Relaxed structures: RbMgBi

In RbMgBi, a fraction x of the Rb atoms was replaced by K. Every composition used one cell of 12 atoms with 4 of these sites, and the atoms and the lattice relaxed.

RbMgBi (P4/nmm), relaxed in SCAN (VASP):
{"group": "P4/nmm", "origin": 2, "cell": {"a": 4.967, "c": 8.725}, "sites": [["Bi", "2c", 0.25, 0.25, 0.1939], ["Mg", "2a", 0.25, 0.75, 0], ["Rb", "2c", 0.25, 0.25, 0.6504]]}

RbMgBi (P4/nmm), relaxed in PBEsol0 (our DFT code):
{"group": "P4/nmm", "origin": 2, "cell": {"a": 4.919, "c": 8.612}, "sites": [["Bi", "2c", 0.25, 0.25, 0.1952], ["Mg", "2a", 0.25, 0.75, 0], ["Rb", "2c", 0.25, 0.25, 0.6506]]}

KRb3Mg4Bi4 (I4mm), relaxed in PBEsol (our DFT code):
{"group": "I4mm", "cell": {"a": 6.955, "c": 17.183}, "sites": [["Bi", "2a", 0, 0, 0.1499], ["Bi", "2a", 0, 0, 0.6525], ["Bi", "4b", 0, 0.5, 0.3503], ["K", "2a", 0, 0, 0.9187], ["Mg", "8c", 0.249, 0.249, 0.2505], ["Rb", "2a", 0, 0, 0.4264], ["Rb", "4b", 0, 0.5, 0.0749]]}

KRb3Mg4Bi4 (I4mm), relaxed in r2SCAN (our DFT code):
{"group": "I4mm", "cell": {"a": 7.008, "c": 17.337}, "sites": [["Bi", "2a", 0, 0, 0.1517], ["Bi", "2a", 0, 0, 0.6544], ["Bi", "4b", 0, 0.5, 0.3487], ["K", "2a", 0, 0, 0.9186], ["Mg", "8c", 0.249, 0.249, 0.2506], ["Rb", "2a", 0, 0, 0.4274], ["Rb", "4b", 0, 0.5, 0.0741]]}

KRb3Mg4Bi4 (I4mm), relaxed in SCAN (VASP):
{"group": "I4mm", "cell": {"a": 6.998, "c": 17.331}, "sites": [["Bi", "2a", 0, 0, 0.1541], ["Bi", "2a", 0, 0, 0.6513], ["Bi", "4b", 0, 0.5, 0.3489], ["K", "2a", 0, 0, 0.4189], ["Mg", "8c", 0.249, 0.249, 0.7505], ["Rb", "2a", 0, 0, 0.9268], ["Rb", "4b", 0, 0.5, 0.0744]]}

KRb3Mg4Bi4 (I4mm), relaxed in PBEsol0 (our DFT code):
{"group": "I4mm", "cell": {"a": 6.932, "c": 17.119}, "sites": [["Bi", "2a", 0, 0, 0.1508], ["Bi", "2a", 0, 0, 0.6534], ["Bi", "4b", 0, 0.5, 0.3494], ["K", "2a", 0, 0, 0.9193], ["Mg", "8c", 0.2491, 0.2491, 0.2505], ["Rb", "2a", 0, 0, 0.4269], ["Rb", "4b", 0, 0.5, 0.0744]]}

KRbMg2Bi2 (P4mm), relaxed in HSE06 (our DFT code):
{"group": "P4mm", "cell": {"a": 4.934, "c": 8.632}, "sites": [["Bi", "1a", 0, 0, 0.2009], ["Bi", "1b", 0.5, 0.5, 0.8054], ["K", "1b", 0.5, 0.5, 0.3417], ["Mg", "2c", 0, 0.5, 0.0021], ["Rb", "1a", 0, 0, 0.6479]]}

KRbMg2Bi2 (P4mm), relaxed in SCAN (VASP):
{"group": "P4mm", "cell": {"a": 4.93, "c": 8.597}, "sites": [["Bi", "1a", 0, 0, 0.2017], ["Bi", "1b", 0.5, 0.5, 0.804], ["K", "1b", 0.5, 0.5, 0.3431], ["Mg", "2c", 0, 0.5, 0.0019], ["Rb", "1a", 0, 0, 0.6473]]}

KRbMg2Bi2 (P4mm), relaxed in PBEsol0 (our DFT code):
{"group": "P4mm", "cell": {"a": 4.884, "c": 8.5}, "sites": [["Bi", "1a", 0, 0, 0.2024], ["Bi", "1b", 0.5, 0.5, 0.8029], ["K", "1b", 0.5, 0.5, 0.3438], ["Mg", "2c", 0, 0.5, 0.0018], ["Rb", "1a", 0, 0, 0.6474]]}

K3RbMg4Bi4 (I4mm), relaxed in PBEsol (our DFT code):
{"group": "I4mm", "cell": {"a": 6.905, "c": 16.904}, "sites": [["Bi", "2a", 0, 0, 0.3544], ["Bi", "2a", 0, 0, 0.8513], ["Bi", "4b", 0, 0.5, 0.1483], ["K", "2a", 0, 0, 0.5782], ["K", "4b", 0, 0.5, 0.4229], ["Mg", "8c", 0.2491, 0.2491, 0.2504], ["Rb", "2a", 0, 0, 0.0722]]}

K3RbMg4Bi4 (I4mm), relaxed in r2SCAN (our DFT code):
{"group": "I4mm", "cell": {"a": 6.955, "c": 17.015}, "sites": [["Bi", "2a", 0, 0, 0.353], ["Bi", "2a", 0, 0, 0.8497], ["Bi", "4b", 0, 0.5, 0.1499], ["K", "2a", 0, 0, 0.5778], ["K", "4b", 0, 0.5, 0.4233], ["Mg", "8c", 0.2491, 0.2491, 0.2504], ["Rb", "2a", 0, 0, 0.0713]]}

K3RbMg4Bi4 (I4mm), relaxed in SCAN (VASP):
{"group": "I4mm", "cell": {"a": 6.945, "c": 17.012}, "sites": [["Bi", "2a", 0, 0, 0.3533], ["Bi", "2a", 0, 0, 0.8499], ["Bi", "4b", 0, 0.5, 0.1496], ["K", "2a", 0, 0, 0.578], ["K", "4b", 0, 0.5, 0.4231], ["Mg", "8c", 0.2491, 0.2491, 0.2504], ["Rb", "2a", 0, 0, 0.0715]]}

K3RbMg4Bi4 (I4mm), relaxed in PBEsol0 (our DFT code):
{"group": "I4mm", "cell": {"a": 6.884, "c": 16.835}, "sites": [["Bi", "2a", 0, 0, 0.3503], ["Bi", "2a", 0, 0, 0.8533], ["Bi", "4b", 0, 0.5, 0.1492], ["K", "2a", 0, 0, 0.0776], ["K", "4b", 0, 0.5, 0.4235], ["Mg", "8c", 0.2492, 0.2492, 0.7504], ["Rb", "2a", 0, 0, 0.5718]]}

KMgBi (P4/nmm), relaxed in HSE06 (our DFT code):
{"group": "P4/nmm", "origin": 2, "cell": {"a": 4.898, "c": 8.447}, "sites": [["Bi", "2c", 0.25, 0.25, 0.204], ["K", "2c", 0.25, 0.25, 0.6515], ["Mg", "2a", 0.25, 0.75, 0]]}

KMgBi (P4/nmm), relaxed in SCAN (VASP):
{"group": "P4/nmm", "origin": 2, "cell": {"a": 4.892, "c": 8.415}, "sites": [["Bi", "2c", 0.25, 0.25, 0.2052], ["K", "2c", 0.25, 0.25, 0.6511], ["Mg", "2a", 0.25, 0.75, 0]]}

KMgBi (P4/nmm), relaxed in PBEsol0 (our DFT code):
{"group": "P4/nmm", "origin": 2, "cell": {"a": 4.849, "c": 8.336}, "sites": [["Bi", "2c", 0.25, 0.25, 0.2056], ["K", "2c", 0.25, 0.25, 0.6508], ["Mg", "2a", 0.25, 0.75, 0]]}
